Relaxed crystal structures

ErS2 (P21/c), relaxed in r2SCAN:
{"group": "P2_1/c", "cell": {"a": 7.808, "b": 3.862, "c": 7.795, "beta": 90.18}, "sites": [["Er", "4e", 0.2248, 0.2097, 0.3704], ["S", "4e", 0.1306, 0.737, 0.1258], ["S", "4e", 0.496, 0.6618, 0.3884]]}

ErS2 (P4/nmm), relaxed in r2SCAN:
{"group": "P4/nmm", "origin": 2, "cell": {"a": 3.824, "c": 7.864}, "sites": [["Er", "2c", 0.25, 0.25, 0.2735], ["S", "2c", 0.25, 0.25, 0.6314], ["S", "2a", 0.75, 0.25, 0]]}

ErS2 (Pnma), relaxed in r2SCAN:
{"group": "Pnma", "cell": {"a": 6.758, "b": 4.263, "c": 8.541}, "sites": [["Er", "4c", 0.1871, 0.25, 0.1534], ["S", "4c", 0.0443, 0.25, 0.4711], ["S", "4c", 0.0749, 0.25, 0.8478]]}

ZrS2 (Pnma), relaxed in r2SCAN:
{"group": "Pnma", "cell": {"a": 6.837, "b": 3.91, "c": 8.158}, "sites": [["Zr", "4c", 0.2559, 0.25, 0.1183], ["S", "4c", 0.1391, 0.25, 0.4238], ["S", "4c", 0.0244, 0.25, 0.8438]]}

ErS2 (I4/mcm), relaxed in r2SCAN:
{"group": "I4/mcm", "cell": {"a": 5.945, "c": 6.8}, "sites": [["Er", "4a", 0, 0, 0.25], ["S", "8h", 0.1582, 0.6582, 0]]}

ErS2 (P-62m), relaxed in r2SCAN:
{"group": "P-62m", "cell": {"a": 7.28, "c": 3.869}, "sites": [["Er", "1b", 0, 0, 0.5], ["Er", "2c", "1/3", "2/3", 0], ["S", "3f", 0.2617, 0, 0], ["S", "3g", 0.589, 0, 0.5]]}

ThS2 (P-62m), relaxed in r2SCAN:
{"group": "P-62m", "cell": {"a": 7.414, "c": 4.249}, "sites": [["Th", "1b", 0, 0, 0.5], ["Th", "2c", "1/3", "2/3", 0], ["S", "3f", 0.2587, 0, 0], ["S", "3g", 0.594, 0, 0.5]]}

ErS2 (I4/mmm), relaxed in r2SCAN:
{"group": "I4/mmm", "cell": {"a": 3.825, "c": 15.772}, "sites": [["Er", "4e", 0, 0, 0.1375], ["S", "4e", 0, 0, 0.3146], ["S", "4c", 0, 0.5, 0]]}

ErS2 (P4/nmm), relaxed in PBEsol:
{"group": "P4/nmm", "origin": 2, "cell": {"a": 3.773, "c": 7.779}, "sites": [["Er", "2c", 0.25, 0.25, 0.2727], ["S", "2c", 0.25, 0.25, 0.6315], ["S", "2a", 0.75, 0.25, 0]]}

ErS2 (P21/c), relaxed in PBEsol:
{"group": "P2_1/c", "cell": {"a": 7.742, "b": 3.798, "c": 7.654, "beta": 90}, "sites": [["Er", "4e", 0.2261, 0.2179, 0.3718], ["S", "4e", 0.1308, 0.7415, 0.1251], ["S", "4e", 0.4977, 0.6721, 0.3858]]}
